Relaxed crystal structures

NiMnAc2O6 (R-3), relaxed in PBE+U:
{"group": "R-3", "cell": {"a": 5.648, "c": 13.645}, "sites": [["Ac", "6c", 0, 0, 0.2501], ["Ni", "3a", 0, 0, 0], ["Mn", "3b", 0, 0, 0.5], ["O", "18f", 0.5369, 0.9878, 0.2478]]}
